Relaxed structures: CdInSbTe

In CdInSbTe, one Sb atom in 7 was replaced by Si, As or Bi. All runs used one cell of 28 atoms, in which the atoms and the lattice relaxed.

CdInSbTe (R3m), relaxed in r2SCAN:
{"group": "R3m", "cell": {"a": 4.629, "c": 22.801}, "sites": [["Cd", "3a", 0, 0, 0.0002], ["In", "3a", 0, 0, 0.4962], ["Sb", "3a", 0, 0, 0.1232], ["Te", "3a", 0, 0, 0.6218]]}

CdInSbTe (R3m), relaxed in HISS+SOC:
{"group": "R3m", "cell": {"a": 4.6, "c": 22.655}, "sites": [["Cd", "3a", 0, 0, 0.9998], ["In", "3a", 0, 0, 0.5038], ["Sb", "3a", 0, 0, 0.8765], ["Te", "3a", 0, 0, 0.3785]]}

Si substituting for Sb in CdInSbTe (R3m), 1 in 7, relaxed in r2SCAN:
{"group": "R3", "cell": {"a": 12.145, "c": 22.738}, "sites": [["Cd", "3a", 0, 0, 0.9898], ["Cd", "9b", 0.0464, 0.8091, 0.6665], ["Cd", "9b", 0.1426, 0.4264, 0.0003], ["In", "3a", 0, 0, 0.5033], ["In", "9b", 0.0489, 0.8103, 0.1703], ["In", "9b", 0.1574, 0.4475, 0.5057], ["Sb", "9b", 0.052, 0.8105, 0.5432], ["Sb", "9b", 0.1407, 0.4244, 0.8771], ["Si", "3a", 0, 0, 0.8771], ["Te", "3a", 0, 0, 0.3781], ["Te", "9b", 0.0458, 0.8117, 0.0448], ["Te", "9b", 0.1426, 0.4289, 0.3795]]}

Si substituting for Sb in CdInSbTe (R3m), 1 in 7, relaxed in PBEsol:
{"group": "R3", "cell": {"a": 12.049, "c": 22.531}, "sites": [["Cd", "3a", 0, 0, 0.0094], ["Cd", "9b", 0.0497, 0.2403, 0.666], ["Cd", "9b", 0.1425, 0.713, 0], ["In", "3a", 0, 0, 0.4969], ["In", "9b", 0.0431, 0.219, 0.1613], ["In", "9b", 0.1434, 0.7155, 0.4965], ["Sb", "9b", 0.0494, 0.2424, 0.7893], ["Sb", "9b", 0.1441, 0.7191, 0.1232], ["Si", "3a", 0, 0, 0.1222], ["Te", "3a", 0, 0, 0.6225], ["Te", "9b", 0.047, 0.2378, 0.2877], ["Te", "9b", 0.1449, 0.7123, 0.6224]]}

As substituting for Sb in CdInSbTe (R3m), 1 in 7, relaxed in r2SCAN:
{"group": "R3", "cell": {"a": 12.174, "c": 22.721}, "sites": [["As", "3a", 0, 0, 0.1243], ["Cd", "3a", 0, 0, 0.0074], ["Cd", "9b", 0.0472, 0.2388, 0.666], ["Cd", "9b", 0.1418, 0.713, 0.0005], ["In", "3a", 0, 0, 0.496], ["In", "9b", 0.0445, 0.2265, 0.1611], ["In", "9b", 0.1457, 0.7177, 0.4966], ["Sb", "9b", 0.0515, 0.2414, 0.7892], ["Sb", "9b", 0.1423, 0.7167, 0.1235], ["Te", "3a", 0, 0, 0.6216], ["Te", "9b", 0.0464, 0.2358, 0.2871], ["Te", "9b", 0.1452, 0.7137, 0.6228]]}

As substituting for Sb in CdInSbTe (R3m), 1 in 7, relaxed in PBEsol:
{"group": "R3", "cell": {"a": 12.089, "c": 22.523}, "sites": [["As", "3a", 0, 0, 0.8761], ["Cd", "3a", 0, 0, 0.9931], ["Cd", "9b", 0.0463, 0.8085, 0.6666], ["Cd", "9b", 0.1417, 0.4278, 0.0011], ["In", "3a", 0, 0, 0.5039], ["In", "9b", 0.0511, 0.8125, 0.1699], ["In", "9b", 0.1513, 0.4402, 0.5055], ["Sb", "9b", 0.0501, 0.809, 0.5434], ["Sb", "9b", 0.1435, 0.4253, 0.8778], ["Te", "3a", 0, 0, 0.3778], ["Te", "9b", 0.0469, 0.8118, 0.0433], ["Te", "9b", 0.1437, 0.4307, 0.3789]]}

As substituting for Sb in CdInSbTe (R3m), 1 in 7, relaxed in HISS+SOC:
{"group": "R3", "cell": {"a": 12.098, "c": 22.573}, "sites": [["As", "3a", 0, 0, 0.1246], ["Cd", "3a", 0, 0, 0.0072], ["Cd", "9b", 0.047, 0.2387, 0.666], ["Cd", "9b", 0.1418, 0.7132, 0.0004], ["In", "3a", 0, 0, 0.496], ["In", "9b", 0.0447, 0.2267, 0.1611], ["In", "9b", 0.1455, 0.7173, 0.4966], ["Sb", "9b", 0.0512, 0.2413, 0.7896], ["Sb", "9b", 0.1423, 0.7166, 0.1239], ["Te", "3a", 0, 0, 0.6213], ["Te", "9b", 0.0465, 0.2358, 0.2869], ["Te", "9b", 0.1452, 0.7139, 0.6224]]}

Bi substituting for Sb in CdInSbTe (R3m), 1 in 7, relaxed in r2SCAN:
{"group": "R3", "cell": {"a": 12.277, "c": 22.843}, "sites": [["Bi", "3a", 0, 0, 0.879], ["Cd", "3a", 0, 0, 0.005], ["Cd", "9b", 0.0481, 0.8103, 0.6663], ["Cd", "9b", 0.1431, 0.4291, 0.9991], ["In", "3a", 0, 0, 0.5036], ["In", "9b", 0.0465, 0.8084, 0.1707], ["In", "9b", 0.1406, 0.4254, 0.503], ["Sb", "9b", 0.047, 0.8098, 0.5434], ["Sb", "9b", 0.1425, 0.4295, 0.8764], ["Te", "3a", 0, 0, 0.3779], ["Te", "9b", 0.048, 0.8079, 0.0452], ["Te", "9b", 0.1426, 0.4279, 0.3775]]}

Bi substituting for Sb in CdInSbTe (R3m), 1 in 7, relaxed in PBEsol:
{"group": "R3", "cell": {"a": 12.193, "c": 22.684}, "sites": [["Bi", "3a", 0, 0, 0.8792], ["Cd", "3a", 0, 0, 0.005], ["Cd", "9b", 0.0481, 0.8102, 0.6667], ["Cd", "9b", 0.1433, 0.4291, 0.9996], ["In", "3a", 0, 0, 0.5033], ["In", "9b", 0.0466, 0.8085, 0.1703], ["In", "9b", 0.1403, 0.425, 0.5025], ["Sb", "9b", 0.0471, 0.8098, 0.544], ["Sb", "9b", 0.1426, 0.4295, 0.8769], ["Te", "3a", 0, 0, 0.3776], ["Te", "9b", 0.0481, 0.8081, 0.0448], ["Te", "9b", 0.1425, 0.4278, 0.377]]}

Bi substituting for Sb in CdInSbTe (R3m), 1 in 7, relaxed in HISS+SOC:
{"group": "R3", "cell": {"a": 12.201, "c": 22.693}, "sites": [["Bi", "3a", 0, 0, 0.1219], ["Cd", "3a", 0, 0, 0.9957], ["Cd", "9b", 0.0473, 0.2376, 0.6674], ["Cd", "9b", 0.1435, 0.7147, 0.0003], ["In", "3a", 0, 0, 0.4963], ["In", "9b", 0.0486, 0.2416, 0.1636], ["In", "9b", 0.1419, 0.7134, 0.4961], ["Sb", "9b", 0.0465, 0.2371, 0.7906], ["Sb", "9b", 0.1431, 0.7136, 0.1235], ["Te", "3a", 0, 0, 0.6217], ["Te", "9b", 0.048, 0.2388, 0.2888], ["Te", "9b", 0.1416, 0.7147, 0.6212]]}
